Relaxed structures: P63/mmc MoS2(0001) on P-3m1 HfS2(0001)

4 cells of MoS2(0001) on 3 of HfS2(0001), with [2-1-10] along [1-100]; the film is strained by −1.0% and −1.0% in the plane and +1.1% along its normal. The learned potential PET-MAD placed the film on the substrate, for up to three pairs of terminations. DFT then relaxed up to 6 Å on each side of the interface, with the rest of the substrate held and the rest of the film rigid, and the same atoms of each slab alone.

The interface (12 Hf, 16 Mo and 56 S atoms), relaxed in r2SCAN+rVV10:
84
Lattice="0 6.287 0 -5.4447 -3.1435 0 0 0 60.48" pbc="T T F"
S -1.817 1.04 7.48
S -3.631 4.183 7.48
S -0.002 4.183 7.48
Hf -3.635 -0.014 8.915
Hf -1.82 3.13 8.915
Hf -0.005 6.273 8.915
S -3.633 2.088 10.35
S -0.003 2.088 10.35
S -1.818 5.232 10.35
S -3.63 -2.096 13.361
S -1.815 1.048 13.361
S 0 4.191 13.361
Hf -3.63 0 14.797
Hf 0 0 14.797
Hf -1.815 3.143 14.797
S -1.815 -1.048 16.233
S -3.63 2.096 16.233
S 0 2.096 16.233
S -3.63 -2.096 19.246
S -1.815 1.048 19.246
S 0 4.191 19.246
Hf -3.63 0 20.682
Hf 0 0 20.682
Hf -1.815 3.143 20.682
S -1.815 -1.048 22.118
S -3.63 2.096 22.118
S 0 2.096 22.118
S -3.632 -2.071 25.105
S -1.819 1.076 25.101
S -0.004 4.216 25.104
Hf -3.633 0.027 26.539
Hf -0.004 0.027 26.539
Hf -1.818 3.168 26.545
S -1.817 -1.014 27.973
S -3.631 2.119 27.98
S -0.006 2.118 27.978
S -4.638 -0.232 31.259
S -1.921 1.333 31.252
S -4.65 2.91 31.257
S -1.923 4.47 31.264
Mo -3.737 -1.808 32.823
Mo -1.017 -0.24 32.822
Mo -3.735 1.338 32.821
Mo -1.011 2.904 32.822
S -4.642 -0.235 34.388
S -1.921 1.334 34.386
S -4.646 2.907 34.387
S -1.922 4.474 34.388
S -3.737 -1.808 37.492
S -1.015 -0.236 37.492
S -3.737 1.336 37.492
S -1.015 2.907 37.492
Mo -4.644 -0.238 39.056
Mo -1.922 1.334 39.056
Mo -4.644 2.906 39.056
Mo -1.922 4.478 39.056
S -3.737 -1.809 40.62
S -1.015 -0.238 40.62
S -3.737 1.334 40.62
S -1.015 2.906 40.62
S -4.645 -0.238 43.763
S -1.923 1.334 43.763
S -4.645 2.905 43.763
S -1.923 4.477 43.763
Mo -3.738 -1.81 45.327
Mo -1.016 -0.238 45.327
Mo -3.738 1.334 45.327
Mo -1.016 2.906 45.327
S -4.645 -0.237 46.891
S -1.922 1.334 46.891
S -4.645 2.906 46.891
S -1.922 4.478 46.891
S -3.735 -1.804 49.942
S -1.013 -0.232 49.942
S -3.735 1.339 49.942
S -1.013 2.911 49.942
Mo -4.643 -0.236 51.505
Mo -1.92 1.336 51.505
Mo -4.643 2.908 51.505
Mo -1.92 4.479 51.505
S -3.735 -1.807 53.069
S -1.012 -0.235 53.069
S -3.735 1.337 53.069
S -1.012 2.909 53.069

The strained slab of P63/mmc MoS2(0001) alone (16 Mo and 32 S atoms), relaxed in r2SCAN+rVV10:
48
Lattice="0 6.287 0 -5.4447 -3.1435 0 0 0 35.84" pbc="T T F"
S -4.644 -0.232 7.042
S -1.923 1.34 7.042
S -4.645 2.912 7.042
S -1.922 4.484 7.042
Mo -3.739 -1.804 8.605
Mo -1.016 -0.233 8.605
Mo -3.739 1.339 8.605
Mo -1.016 2.911 8.606
S -4.645 -0.231 10.168
S -1.923 1.34 10.168
S -4.645 2.912 10.168
S -1.923 4.484 10.168
S -3.736 -1.803 13.221
S -1.014 -0.231 13.221
S -3.736 1.341 13.221
S -1.014 2.912 13.221
Mo -4.643 -0.233 14.785
Mo -1.92 1.339 14.785
Mo -4.643 2.911 14.785
Mo -1.92 4.482 14.785
S -3.736 -1.804 16.349
S -1.014 -0.233 16.349
S -3.736 1.339 16.349
S -1.014 2.911 16.349
S -4.644 -0.233 19.492
S -1.921 1.338 19.492
S -4.644 2.91 19.492
S -1.921 4.482 19.492
Mo -3.737 -1.805 21.056
Mo -1.015 -0.233 21.056
Mo -3.737 1.339 21.056
Mo -1.015 2.911 21.056
S -4.643 -0.233 22.62
S -1.921 1.339 22.62
S -4.643 2.911 22.62
S -1.921 4.483 22.62
S -3.734 -1.799 25.671
S -1.012 -0.228 25.671
S -3.734 1.344 25.671
S -1.012 2.916 25.671
Mo -4.641 -0.231 27.234
Mo -1.919 1.341 27.234
Mo -4.641 2.913 27.234
Mo -1.919 4.484 27.234
S -3.733 -1.802 28.798
S -1.011 -0.23 28.798
S -3.733 1.342 28.798
S -1.011 2.914 28.798
